Relaxed point defects in Ag6SiSO8 (I41/amd)

Each is one defect in a periodic cell, named by the atoms that it adds and removes. Nearby atoms may have rearranged, and its site needn't be the most stable one. Unless it was free, the lattice is the bulk crystal's, which may come from another functional.

O in place of one Si atom (Ag24O33S4Si3, charge -2), loosely relaxed in r2SCAN:
64
Lattice="-6.9337 -6.9337 0 6.9337 -6.9337 0 3.4669 -3.4669 9.0276" pbc="T T T"
Ag -1.425 -3.515 0.017
Ag 1.437 -3.499 0.035
Ag -1.352 -7.039 0.143
O 1.903 -8.648 0.899
O 5.592 -8.673 1.319
O 3.535 -10.995 1.36
O 3.522 -6.308 1.367
O 3.495 -3.904 1.43
O 1.375 -1.747 1.362
O -1.455 -8.858 1.538
O -3.44 -6.47 1.48
Ag -0.005 -12.172 1.804
Ag 0.037 -5.272 1.985
O -0.217 -8.939 2.247
S 3.436 -12.146 2.27
Si 6.933 -8.666 2.263
S 3.515 -5.134 2.257
Ag 3.379 -8.615 2.51
Ag -3.478 -8.65 2.703
O 2.143 -12.1 3.002
O -0.198 -10.157 2.985
O 4.729 -5.168 3.104
O 2.324 -5.143 3.125
O 6.922 -7.3 3.181
O -2.395 -5.181 3.242
O -0.027 -3.081 3.195
O -0.01 -6.764 3.58
Ag 1.62 -10.036 4.39
Ag 1.729 -14.136 4.512
Ag -1.716 -10.071 4.539
Ag 5.163 -10.094 4.507
Ag 1.701 -7.249 4.534
Ag 5.138 -7.234 4.468
Ag 1.711 -3.158 4.521
Ag -1.715 -7.235 4.589
O 3.423 -10.068 5.833
O 3.427 -7.365 5.826
O 3.451 -14.249 5.854
O 1.148 -12.098 5.856
O -3.48 -10.037 5.858
O 1.288 -5.101 5.903
O -1.267 -12.119 5.982
O 5.788 -12.038 5.961
Ag 6.899 -8.683 6.448
Ag 0.007 -8.646 6.427
Si 3.456 -15.613 6.775
S -0.012 -12.156 6.77
Si 3.404 -8.719 6.766
S 0.086 -5.131 6.768
Ag 3.491 -12.124 7.115
Ag 3.455 -5.237 7.088
O 0.021 -13.419 7.548
O 7.042 -10.86 7.629
O 0.13 -6.361 7.579
O 2.092 -15.619 7.683
O 0.035 -11.007 7.698
O -2.119 -8.684 7.705
O 2.057 -8.725 7.702
O 4.762 -8.673 7.703
Ag 4.905 -13.826 8.933
Ag 2.051 -13.86 9.016
Ag -2 -10.43 9.022
Ag 4.895 -10.411 8.973
Ag 8.976 -10.417 9.02

O in place of one Si atom (Ag24O33S4Si3, charge -1, atomic moments summing to 0.9 μB), loosely relaxed in r2SCAN:
64
Lattice="-6.9337 -6.9337 0 6.9337 -6.9337 0 3.4669 -3.4669 9.0276" pbc="T T T"
Ag -1.414 -3.505 0.015
Ag 1.445 -3.49 0.033
Ag -1.381 -6.992 0.128
O 1.746 -8.684 0.948
O 3.518 -11.001 1.344
O 5.587 -8.681 1.321
O 3.518 -6.331 1.382
O 3.506 -3.92 1.421
O 1.372 -1.746 1.354
O -1.422 -8.847 1.505
O -3.434 -6.478 1.485
Ag 0.001 -12.168 1.829
Ag 0.036 -5.284 2.04
S 3.439 -12.147 2.265
O -0.214 -8.893 2.252
S 3.518 -5.143 2.257
Si -0.002 -1.737 2.26
Ag 3.371 -8.623 2.467
Ag -3.49 -8.65 2.681
O 2.15 -12.102 3.007
O -0.185 -10.096 3
O 4.738 -5.16 3.099
O 2.328 -5.148 3.128
O 6.921 -7.303 3.176
O -2.38 -5.169 3.224
O -0.02 -3.087 3.192
O -0.026 -6.916 3.544
Ag 1.666 -10.052 4.392
Ag 1.713 -14.138 4.516
Ag -1.739 -10.063 4.525
Ag 5.168 -10.082 4.506
Ag 5.16 -7.227 4.473
Ag 1.709 -3.163 4.521
Ag 1.707 -7.252 4.56
Ag -1.714 -7.2 4.643
O 3.444 -14.259 5.85
O 3.439 -10.059 5.843
O 3.45 -7.357 5.817
O 1.171 -12.082 5.857
O 5.782 -12.061 5.942
O -3.486 -10.046 5.853
O 1.277 -5.131 5.917
O -1.244 -12.092 5.975
Ag 0.013 -8.666 6.454
Ag 6.903 -8.667 6.457
S 0.007 -12.133 6.769
Si -3.487 -8.69 6.772
Si 3.423 -8.705 6.769
S 0.069 -5.137 6.772
Ag 3.468 -12.119 7.09
Ag 3.47 -5.232 7.078
O 0.039 -13.389 7.557
O 7.009 -10.857 7.619
O 0.089 -6.353 7.61
O 2.09 -15.623 7.688
O 0.053 -10.974 7.69
O -2.122 -8.695 7.695
O 2.069 -8.696 7.695
O 4.772 -8.669 7.719
Ag 4.937 -13.847 8.889
Ag 2.064 -13.879 9.016
Ag -2.001 -10.432 9.023
Ag 4.882 -10.412 8.974
Ag 8.973 -10.424 9.021

O in place of one S atom (Ag24O33S3Si4, charge -2), loosely relaxed in r2SCAN:
64
Lattice="-6.9337 -6.9337 0 6.9337 -6.9337 0 3.4669 -3.4669 9.0276" pbc="T T T"
Ag 1.24 -10.29 0.038
Ag 1.284 -6.971 0.012
Ag 5.677 -7.033 0.033
O 5.67 -8.697 1.347
O -1.426 -8.575 1.43
O 1.288 -8.621 1.355
O 3.442 -6.48 1.448
O -3.477 -6.318 1.424
O 1.455 -1.841 1.389
O 3.512 -10.828 1.467
O 3.477 -4.055 1.483
Ag 0.041 -12.145 1.968
Ag 0.028 -5.19 1.963
S 3.484 -12.06 2.287
Si -0.057 -8.621 2.307
S 3.501 -5.275 2.305
Si 0.093 -1.788 2.28
Ag -3.464 -8.668 2.636
Ag 3.474 -8.658 2.584
O 2.283 -12.055 3.148
O 4.738 -5.298 3.109
O -2.229 -5.172 3.133
O -0.043 -10.017 3.164
O 7.031 -7.333 3.15
O 2.317 -5.26 3.203
O 0.03 -3.121 3.237
O -0.007 -7.29 3.264
Ag 1.719 -14.204 4.568
Ag -1.686 -10.067 4.58
Ag 5.194 -10.106 4.552
Ag 1.632 -10.048 4.565
Ag 5.345 -7.29 4.559
Ag -1.83 -7.205 4.555
Ag 1.773 -7.233 4.553
Ag 1.822 -3.205 4.569
O -1.163 -12.149 5.625
O 1.088 -12.124 5.57
O 3.4 -10.014 5.836
O 3.569 -7.321 5.83
O 3.36 -14.258 5.941
O 5.708 -12.144 5.912
O -3.358 -10.003 5.935
O 1.199 -5.201 5.92
O -0.017 -12.13 6.395
Ag 7.019 -8.828 6.501
Ag -0.058 -8.503 6.484
S 6.917 -12.136 6.77
Si 3.461 -8.663 6.778
Si 3.459 -15.6 6.908
Ag 3.232 -12.115 7.01
Ag 3.685 -5.234 7.021
O -0.031 -10.359 7.467
O 6.913 -6.994 7.528
O 6.908 -10.936 7.626
O -0.015 -6.4 7.63
O 4.778 -8.809 7.726
O 2.119 -8.51 7.685
O 2.138 -15.767 7.836
O -2.15 -8.499 7.838
Ag 1.515 -13.386 8.821
Ag -1.694 -10.684 8.827
Ag 1.757 -10.479 8.827
Ag 5.099 -6.948 8.919
Ag 2.148 -6.884 9.019

O in place of one S atom (Ag24O33S3Si4, charge -1, atomic moments summing to 1 μB), loosely relaxed in r2SCAN:
64
Lattice="-6.9337 -6.9337 0 6.9337 -6.9337 0 3.4669 -3.4669 9.0276" pbc="T T T"
Ag 1.273 -10.308 0.035
Ag 1.306 -6.977 0.011
Ag 5.638 -7.005 0.034
O 5.662 -8.699 1.332
O 1.301 -8.625 1.344
O -1.405 -8.576 1.407
O 3.455 -6.466 1.443
O -3.475 -6.343 1.442
O 1.446 -1.823 1.366
O 3.502 -10.848 1.458
O 3.49 -4.038 1.486
Ag 0.047 -12.146 1.973
Ag 0.04 -5.196 1.997
S 3.478 -12.072 2.29
Si -0.043 -8.619 2.299
S 3.513 -5.262 2.304
Si 0.085 -1.788 2.267
Ag -3.465 -8.656 2.619
Ag 3.48 -8.658 2.552
O 4.749 -5.284 3.113
O -2.238 -5.176 3.141
O 2.276 -12.067 3.152
O -0.027 -10.009 3.168
O 7.003 -7.339 3.153
O 2.33 -5.246 3.204
O 0.023 -3.118 3.232
O 0.009 -7.287 3.258
Ag 5.186 -10.125 4.547
Ag -1.816 -7.194 4.543
Ag 1.704 -14.205 4.555
Ag -1.693 -10.069 4.562
Ag 1.641 -10.051 4.565
Ag 5.333 -7.291 4.565
Ag 1.783 -7.217 4.558
Ag 1.814 -3.215 4.553
O -1.156 -12.141 5.632
O 1.077 -12.129 5.579
O 3.394 -10.025 5.847
O 3.575 -7.332 5.848
O 3.359 -14.255 5.911
O 5.713 -12.146 5.938
O -3.369 -10.008 5.917
O 1.205 -5.202 5.947
O -0.02 -12.131 6.383
Ag 7.015 -8.83 6.505
Ag -0.061 -8.503 6.471
S 6.923 -12.14 6.796
Si 3.466 -8.677 6.794
Si 3.447 -15.598 6.876
Ag 3.286 -12.13 6.989
Ag 3.646 -5.219 7.02
O -0.028 -10.321 7.543
O 6.915 -7.016 7.558
O 6.912 -10.939 7.654
O 4.786 -8.805 7.743
O 2.134 -8.548 7.724
O -0.01 -6.409 7.652
O 2.129 -15.73 7.821
O -2.159 -8.511 7.811
Ag 1.54 -13.418 8.812
Ag 1.719 -10.532 8.777
Ag -1.767 -10.593 8.859
Ag 5.099 -6.916 8.896
Ag 2.138 -6.895 9.019

Ag in place of one O atom (Ag25O31S4Si4, charge +1), loosely relaxed in r2SCAN:
64
Lattice="-6.9337 -6.9337 0 6.9337 -6.9337 0 3.4669 -3.4669 9.0276" pbc="T T T"
Ag 1.557 -10.345 0.016
Ag -5.51 -6.885 0.034
Ag -1.433 -6.897 0.019
Ag 1.434 -6.917 0.016
Ag 5.503 -6.921 0.008
Ag -1.593 -3.402 0.024
Ag -1.131 -10.363 0.139
Ag 1.079 -3.423 0.193
O 3.493 -4 1.301
O -1.327 -8.607 1.385
O 1.381 -8.621 1.361
O 5.556 -8.636 1.379
O -3.473 -6.405 1.414
O 3.496 -6.422 1.369
O 1.342 -1.654 1.408
O 3.441 -10.916 1.452
Ag -0.04 -5.25 2.046
Ag 0.053 -12.133 2.064
S 3.477 -5.196 2.193
S 3.471 -12.143 2.283
Si 0.037 -8.641 2.313
Si 6.903 -8.629 2.323
Ag -3.436 -8.624 2.539
Ag 3.45 -8.612 2.588
O 2.235 -5.172 3.001
O -2.226 -5.209 3.101
O 4.656 -5.156 3.076
O 2.295 -12.156 3.176
O 0.027 -10.028 3.189
O -0.007 -3.07 3.222
O 0.037 -7.315 3.282
O 6.894 -7.275 3.257
Ag 5.065 -10.137 4.424
Ag 1.883 -3.22 4.379
Ag -1.757 -10.072 4.509
Ag 1.766 -10.069 4.545
Ag 1.707 -14.149 4.561
Ag -1.735 -7.242 4.557
Ag 1.79 -7.217 4.562
Ag 5.206 -7.201 4.578
O 3.443 -14.206 5.864
O 5.713 -12.124 5.875
O -1.226 -11.997 5.875
O 1.221 -12.03 5.891
O -3.504 -9.985 5.897
O 3.502 -9.972 5.928
O 3.514 -7.253 5.908
O 1.204 -5.198 5.862
Ag 6.974 -9.045 6.051
Ag -0.005 -8.69 6.504
S -0.007 -12.055 6.744
S -0.005 -5.183 6.712
Si 3.438 -15.551 6.808
Si 3.492 -8.607 6.841
Ag 3.469 -12.091 7.064
Ag 3.464 -5.136 7.074
O 6.938 -10.883 7.549
O 0.001 -10.847 7.633
O -0.01 -6.372 7.596
O -2.141 -8.618 7.739
O 2.121 -8.598 7.747
O 2.072 -15.519 7.752
O 4.846 -8.581 7.802
Ag 6.877 -7.168 7.966

Si in place of one O atom (Ag24O31S4Si5, charge +2), loosely relaxed in r2SCAN:
64
Lattice="-6.9337 -6.9337 0 6.9337 -6.9337 0 3.4669 -3.4669 9.0276" pbc="T T T"
Ag 1.32 -3.631 0.012
O 5.641 -8.602 1.069
O 3.431 -4.137 1.06
O -1.213 -8.613 1.183
O 1.377 -1.52 1.197
O 3.443 -11.059 1.326
O 1.473 -8.69 1.279
O -3.681 -6.497 1.26
Si -3.874 -8.225 1.391
O 3.52 -6.504 1.47
Ag -0.066 -12.063 1.863
Ag 0.006 -5.267 1.919
Si 6.883 -8.579 2.121
S 3.455 -5.172 2.127
Si 0.095 -8.669 2.181
S -3.522 -5.273 2.224
Ag 3.52 -8.708 2.456
O -2.268 -5.428 2.945
O 2.226 -5.085 2.949
O 4.641 -4.991 2.994
O -0.063 -3.042 2.953
O 2.246 -12.208 3.1
O 0.066 -10.044 3.089
O 0.097 -7.328 3.129
O 6.858 -7.234 3.053
Ag -3.299 -9.113 3.464
Ag 5.182 -10.125 4.356
Ag 1.827 -7.208 4.398
Ag 5.199 -7.191 4.402
Ag 1.543 -14.106 4.541
Ag 1.722 -10.103 4.465
Ag -1.563 -7.224 4.546
Ag 1.427 -3.269 4.567
Ag -1.234 -10.436 4.84
O -3.425 -9.872 5.593
O 3.416 -14.086 5.672
O 3.462 -10.062 5.719
O 3.542 -7.327 5.719
O 5.83 -12.109 5.784
O 1.308 -5.194 5.924
Ag 0.102 -8.592 6.459
Ag 6.906 -8.584 6.458
O 1.049 -12.119 6.613
Si 3.512 -8.695 6.634
Si -3.473 -8.533 6.553
O -1.324 -11.819 6.733
S 0.041 -5.174 6.713
Ag 3.542 -12.114 6.972
Ag 3.356 -5.2 6.998
S -0.159 -12.58 7.334
O -2.077 -8.494 7.437
O 2.117 -15.515 7.518
O 6.938 -10.882 7.537
O 2.156 -8.658 7.585
O 4.868 -8.727 7.555
O 0.015 -6.369 7.58
O 0.01 -11.817 8.782
Ag -2.319 -10.159 8.756
Ag 4.938 -13.822 8.917
Ag 2.22 -10.365 8.898
Ag 8.83 -10.258 8.901
Ag 2.016 -6.959 8.939
Ag 2.13 -13.862 8.955
Ag 5.016 -10.421 8.966

Si in place of one Ag atom (Ag23O32S4Si5, charge +3), loosely relaxed in r2SCAN:
64
Lattice="-6.9337 -6.9337 0 6.9337 -6.9337 0 3.4669 -3.4669 9.0276" pbc="T T T"
Si -4.889 -6.963 0.028
Ag 5.348 -7.022 0.024
Ag 1.509 -6.918 0.013
Ag -1.413 -10.382 0.068
Ag 1.458 -3.78 0.135
O -5.682 -8.071 0.892
O -3.772 -6.255 1.036
O 5.644 -8.788 1.268
O -1.325 -8.654 1.309
O 3.196 -10.814 1.401
O 3.533 -6.256 1.446
O 1.392 -8.444 1.477
O 3.364 -3.837 1.556
S 3.287 -12.063 2.14
Ag -0.161 -12.036 2.052
Ag 0.027 -5.219 2.056
Si 0.099 -1.558 2.088
Si -0.007 -8.584 2.317
S 3.446 -5.101 2.358
Ag 3.531 -8.59 2.524
O -2.35 -5.35 2.744
Ag -3.215 -8.745 2.756
O 0.493 -2.931 2.879
O 2.187 -12.284 3.073
O 6.953 -7.218 3.102
O 0.038 -9.977 3.198
O 2.23 -5.213 3.194
O 4.637 -5.049 3.233
O -0.178 -7.266 3.285
Ag 5.418 -10.138 4.337
Ag 5.305 -7.294 4.438
Ag 1.829 -7.218 4.407
Ag 1.73 -10.081 4.461
Ag 1.857 -3.113 4.501
Ag 1.938 -14.155 4.64
Ag -1.615 -10.144 4.71
Ag -1.733 -7.297 4.701
O 5.716 -12.038 5.749
O 3.429 -10.102 5.693
O 3.638 -7.403 5.733
O 1.184 -5.312 5.856
O -3.537 -10.122 5.993
O -1.316 -12.119 6.098
O 3.845 -14.399 6.308
O 1.097 -12.014 6.295
Ag 0.226 -8.581 6.345
Ag 7.008 -8.777 6.464
Si 3.548 -8.768 6.648
S -0.052 -5.247 6.66
S -0.161 -12.271 6.969
Ag 3.51 -12.077 6.993
Si -3.439 -8.882 7.047
Ag 3.303 -5.378 6.97
O -0.199 -6.51 7.453
O 6.94 -11.034 7.585
O 4.906 -8.872 7.556
O 2.201 -8.652 7.63
O -0.162 -13.512 7.723
O 2.11 -15.593 7.88
O -0.288 -11.127 8.057
O -2.244 -9.341 8.192
Ag 4.876 -13.576 8.92
Ag 2.177 -10.372 9.005
Ag 2.102 -7.001 8.983

Si in place of one S atom (Ag24O32S3Si5, charge -2), relaxed in r2SCAN:
64
Lattice="-6.9337 -6.9337 0 6.9337 -6.9337 0 3.4669 -3.4669 9.0276" pbc="T T T"
O 1.341 -8.667 1.319
O 5.605 -8.668 1.312
O 3.519 -10.902 1.382
O -1.382 -8.664 1.363
O -3.416 -6.393 1.441
O 3.425 -6.423 1.382
O 3.429 -3.998 1.436
O 1.396 -1.733 1.369
Ag 0 -12.131 1.905
Ag 0.001 -5.194 1.934
Si -0.014 -8.682 2.257
S -3.43 -5.163 2.257
S 3.442 -5.226 2.255
Si 0.022 -1.714 2.255
Ag -3.461 -8.665 2.61
Ag 3.473 -8.664 2.575
O 2.274 -12.083 3.073
O 6.933 -7.276 3.146
O 2.246 -5.242 3.128
O 4.671 -5.24 3.071
O -2.234 -5.146 3.13
O 0.001 -10.049 3.152
O 0.004 -7.325 3.193
O 0 -3.066 3.196
Ag 1.697 -14.064 4.548
Ag 5.227 -10.038 4.546
Ag -1.712 -7.281 4.533
Ag 1.715 -7.295 4.537
Ag 1.709 -3.122 4.539
Ag -1.69 -10.2 4.558
Ag 1.686 -10.185 4.566
Ag 5.246 -7.146 4.559
O 3.496 -14.26 5.831
O -1.353 -12.134 5.841
O 1.339 -12.134 5.831
O -3.497 -10.011 5.832
O 3.494 -10.011 5.836
O 3.444 -7.326 5.83
O 5.721 -12.137 5.914
O 1.207 -5.207 5.918
Ag -0.004 -8.794 6.526
Ag 6.932 -8.548 6.523
Si 3.464 -15.602 6.771
Si -0.004 -12.137 6.768
Si 3.464 -8.666 6.771
S -0.005 -5.203 6.768
Ag 3.336 -12.136 7.014
Ag 3.592 -5.201 7.02
O 6.928 -10.923 7.616
O -0.008 -6.411 7.622
O 2.122 -15.628 7.71
O -0.004 -13.486 7.696
O 0.002 -10.794 7.705
O 4.803 -8.694 7.715
O -2.127 -8.641 7.711
O 2.117 -8.635 7.703
Ag 1.929 -13.82 8.982
Ag 4.851 -13.849 9.007
Ag -1.93 -10.439 8.993
Ag 1.946 -10.445 8.975
Ag 4.838 -10.427 9
Ag 9.012 -10.423 9.001
Ag 2.095 -6.908 8.996
Ag 4.99 -6.887 8.98

Si in place of one S atom (Ag24O32S3Si5, charge -1, atomic moments summing to 1 μB), relaxed in r2SCAN:
64
Lattice="-6.9337 -6.9337 0 6.9337 -6.9337 0 3.4669 -3.4669 9.0276" pbc="T T T"
O 1.331 -8.672 1.316
O 5.62 -8.662 1.298
O 3.524 -10.895 1.383
O -1.386 -8.671 1.356
O -3.411 -6.388 1.439
O 3.422 -6.431 1.383
O 3.426 -4.004 1.436
O 1.403 -1.726 1.356
Ag 0.005 -12.127 1.918
Ag 0.005 -5.198 1.956
Si -0.022 -8.689 2.26
S -3.425 -5.159 2.258
S 3.44 -5.232 2.256
Si 0.031 -1.706 2.251
Ag -3.459 -8.663 2.596
Ag 3.472 -8.666 2.553
O 2.283 -12.079 3.08
O 2.243 -5.247 3.13
O 4.669 -5.246 3.074
O -2.225 -5.142 3.13
O -0.005 -10.054 3.164
O -0.003 -7.337 3.204
O 6.94 -7.271 3.152
O 0.005 -3.053 3.201
Ag 5.229 -10.041 4.541
Ag -1.714 -7.276 4.535
Ag 1.716 -7.291 4.535
Ag 1.715 -3.128 4.535
Ag 1.701 -14.067 4.559
Ag -1.698 -10.196 4.564
Ag 1.688 -10.184 4.576
Ag 5.245 -7.157 4.561
O 3.494 -14.26 5.826
O -1.355 -12.139 5.831
O 1.34 -12.136 5.843
O -3.492 -10.01 5.828
O 3.497 -10.01 5.829
O 3.451 -7.329 5.823
O 5.72 -12.134 5.908
O 1.208 -5.204 5.919
Ag -0.002 -8.771 6.522
Ag 6.929 -8.566 6.522
Si 3.465 -15.601 6.77
Si -0.012 -12.137 6.768
S 6.927 -12.135 6.766
Si 3.467 -8.668 6.771
Ag 3.356 -12.134 7.021
Ag 3.575 -5.203 7.017
O 6.923 -10.92 7.615
O -0.011 -6.41 7.622
O 2.121 -15.625 7.707
O -0.016 -13.486 7.698
O -0.009 -10.79 7.701
O 4.801 -8.692 7.723
O -2.129 -8.642 7.715
O 2.12 -8.638 7.704
Ag 1.93 -13.829 8.977
Ag 4.856 -13.848 9.008
Ag -1.935 -10.425 8.988
Ag 1.947 -10.444 8.97
Ag 4.84 -10.429 9.005
Ag 9.006 -10.414 9.002
Ag 2.09 -6.912 8.999
Ag 4.981 -6.896 8.981
